Relaxed structures: C2/m Hf2Te(001) on Fm-3m Al(110)

3 cells of Hf2Te(001) on 8 of Al(110), with [130] along [1-1-2]; the film is strained by +5.0% and +0.4% in the plane and −1.5% along its normal. The learned potential PET-MAD placed the film on the substrate, for up to three pairs of terminations. DFT then relaxed up to 6 Å on each side of the interface, with the rest of the substrate held and the rest of the film rigid, and the same atoms of each slab alone.

The interface (72 Al, 48 Hf and 24 Te atoms), relaxed in r2SCAN+rVV10:
144
Lattice="5.6254 7.9555 0 -5.6254 7.9555 0 0 0 44.8" pbc="T T F"
Al 0 0.001 7.03
Al -2.813 3.978 7.03
Al 0 3.978 7.03
Al 2.812 3.978 7.03
Al -2.813 7.956 7.03
Al 0 7.956 7.03
Al 2.812 7.956 7.03
Al 0 11.934 7.03
Al 1.405 1.988 8.349
Al -1.407 5.965 8.349
Al 1.405 5.965 8.349
Al 4.218 5.965 8.349
Al -1.407 9.943 8.349
Al 1.405 9.943 8.349
Al 4.218 9.943 8.349
Al 1.406 13.921 8.349
Al -2.812 3.976 9.822
Al 0.001 3.976 9.822
Al -5.624 7.954 9.822
Al -2.812 7.954 9.822
Al 0.001 7.954 9.822
Al 2.814 7.954 9.822
Al -2.812 11.932 9.822
Al 0.001 11.932 9.822
Al -1.405 1.987 11.191
Al -4.218 5.965 11.191
Al -1.405 5.965 11.191
Al 1.407 5.965 11.191
Al -4.218 9.943 11.191
Al -1.405 9.943 11.191
Al 1.407 9.943 11.191
Al -1.405 13.92 11.191
Al 0 0 12.632
Al -2.813 3.978 12.632
Al 0 3.978 12.632
Al 2.813 3.978 12.632
Al -2.813 7.956 12.632
Al 0 7.955 12.632
Al 2.813 7.956 12.632
Al 0 11.933 12.632
Al -1.412 1.996 14.092
Al 1.406 1.993 14.115
Al -1.402 5.953 14.131
Al 1.406 5.967 14.132
Al 1.406 9.946 14.087
Al -1.402 9.952 14.092
Al -1.411 13.909 14.131
Al 1.406 13.895 14.146
Al -0.001 0.015 15.456
Al 0.004 3.952 15.525
Al -2.814 7.971 15.456
Al -0.006 7.967 15.508
Al 2.817 7.967 15.508
Al -2.818 11.907 15.525
Al -0.007 11.902 15.546
Al 2.818 11.902 15.546
Al 1.405 9.952 16.898
Al -1.357 1.993 16.996
Al -1.458 9.949 16.996
Al 1.405 1.99 17.052
Al -1.414 5.914 17.061
Al 1.405 5.996 17.107
Al 1.405 13.784 17.132
Al -1.401 13.87 17.061
Al -2.796 7.909 18.167
Al -0.021 15.864 18.167
Al -0.008 3.984 18.342
Al 2.817 3.984 18.342
Al 0.003 8.119 18.294
Al 2.807 8.119 18.294
Al 0 11.7 18.474
Al 2.809 11.7 18.474
Hf -0.82 1.878 20.208
Hf -1.999 9.834 20.209
Hf 1.403 9.807 20.392
Te -4.222 7.75 20.707
Te -0.452 7.336 20.834
Te 3.258 7.336 20.834
Te 1.403 3.75 21.245
Te -2.382 4.045 21.409
Te -0.438 12 21.409
Hf -2.392 6.766 22.834
Hf -0.427 14.722 22.834
Hf 1.403 6.709 22.872
Hf -0.418 9.361 23.092
Hf 3.223 9.361 23.092
Hf -4.222 9.334 23.167
Hf -0.454 3.919 23.554
Hf -2.366 11.875 23.553
Hf 1.403 11.898 23.595
Hf -4.222 6.644 25.122
Hf -0.472 6.644 25.122
Hf 3.278 6.644 25.122
Hf -0.472 1.266 25.487
Hf -2.347 9.222 25.487
Hf 1.403 9.222 25.487
Hf -2.348 3.961 25.92
Hf 1.403 3.961 25.92
Hf -0.472 11.917 25.92
Te -2.347 6.666 27.371
Te 1.404 6.666 27.371
Te -0.471 14.622 27.371
Te -0.471 3.099 27.974
Hf -4.221 8.83 27.984
Hf -0.47 8.83 27.984
Hf 3.28 8.83 27.984
Te -2.346 11.054 27.974
Te 1.404 11.054 27.974
Hf -0.474 1.91 30.6
Te -4.222 7.644 30.606
Te -0.472 7.644 30.606
Te 3.278 7.644 30.606
Hf -2.349 9.865 30.6
Hf 1.402 9.865 30.6
Te -2.347 4.076 31.214
Te 1.403 4.075 31.214
Te -0.472 12.031 31.214
Hf -2.347 6.779 32.664
Hf 1.403 6.779 32.664
Hf -0.472 14.734 32.664
Hf -4.222 9.481 33.092
Hf -0.472 9.481 33.092
Hf 3.279 9.481 33.092
Hf -0.471 4.106 33.463
Hf -2.346 12.062 33.463
Hf 1.404 12.062 33.463
Hf -4.224 6.689 35.014
Hf -0.474 6.689 35.014
Hf 3.277 6.689 35.014
Hf -0.473 1.274 35.344
Hf -2.348 9.23 35.344
Hf 1.403 9.23 35.344
Hf -2.347 3.892 35.821
Hf 1.404 3.892 35.821
Hf -0.472 11.848 35.821
Te -2.348 6.619 37.319
Te 1.402 6.619 37.319
Te -0.473 14.574 37.319
Hf -4.224 8.829 37.567
Hf -0.473 8.829 37.567
Hf 3.277 8.829 37.567
Te -0.47 3.026 37.955
Te -2.345 10.981 37.955
Te 1.405 10.981 37.955

The strained slab of C2/m Hf2Te(001) alone (48 Hf and 24 Te atoms), relaxed in r2SCAN+rVV10:
72
Lattice="5.6254 7.9555 0 -5.6254 7.9555 0 0 0 30.72" pbc="T T F"
Te -4.225 7.691 6.712
Te -0.474 7.691 6.712
Te 3.276 7.691 6.712
Hf -0.474 1.913 7.052
Hf -2.349 9.868 7.052
Hf 1.401 9.868 7.052
Te -2.349 4.134 7.338
Te 1.401 4.134 7.338
Te -0.474 12.09 7.338
Hf -2.349 6.874 8.849
Hf 1.401 6.874 8.849
Hf -0.474 14.83 8.849
Hf -4.225 9.49 9.28
Hf -0.474 9.49 9.28
Hf 3.276 9.49 9.28
Hf -0.474 4.035 9.611
Hf -2.349 11.991 9.611
Hf 1.401 11.991 9.611
Hf -4.225 6.623 11.193
Hf -0.474 6.623 11.193
Hf 3.276 6.623 11.193
Hf -0.474 1.246 11.558
Hf -2.349 9.201 11.558
Hf 1.401 9.201 11.558
Hf -2.35 3.94 11.991
Hf 1.4 3.94 11.991
Hf -0.475 11.896 11.991
Te -2.349 6.645 13.442
Te 1.401 6.645 13.442
Te -0.474 14.601 13.442
Te -0.473 3.078 14.045
Te -2.348 11.034 14.045
Te 1.402 11.034 14.045
Hf -4.223 8.81 14.055
Hf -0.473 8.809 14.055
Hf 3.278 8.809 14.055
Hf -0.476 1.889 16.671
Te -4.225 7.624 16.677
Te -0.474 7.624 16.677
Te 3.276 7.623 16.677
Hf -2.351 9.844 16.671
Hf 1.399 9.844 16.671
Te -2.35 4.055 17.285
Te 1.401 4.055 17.285
Te -0.475 12.01 17.285
Hf -2.35 6.758 18.735
Hf 1.401 6.758 18.735
Hf -0.474 14.714 18.735
Hf -4.224 9.461 19.163
Hf -0.474 9.46 19.163
Hf 3.276 9.46 19.163
Hf -0.474 4.085 19.534
Hf -2.349 12.041 19.534
Hf 1.402 12.041 19.534
Hf -4.226 6.668 21.085
Hf -0.476 6.668 21.085
Hf 3.274 6.668 21.085
Hf -0.475 1.254 21.415
Hf -2.35 9.209 21.415
Hf 1.4 9.209 21.415
Hf -2.349 3.872 21.892
Hf 1.401 3.872 21.892
Hf -0.474 11.827 21.892
Te -2.35 6.598 23.39
Te 1.4 6.598 23.39
Te -0.475 14.554 23.39
Hf -4.226 8.808 23.638
Hf -0.476 8.808 23.638
Hf 3.275 8.808 23.638
Te -0.473 3.005 24.026
Te -2.348 10.96 24.026
Te 1.402 10.96 24.026
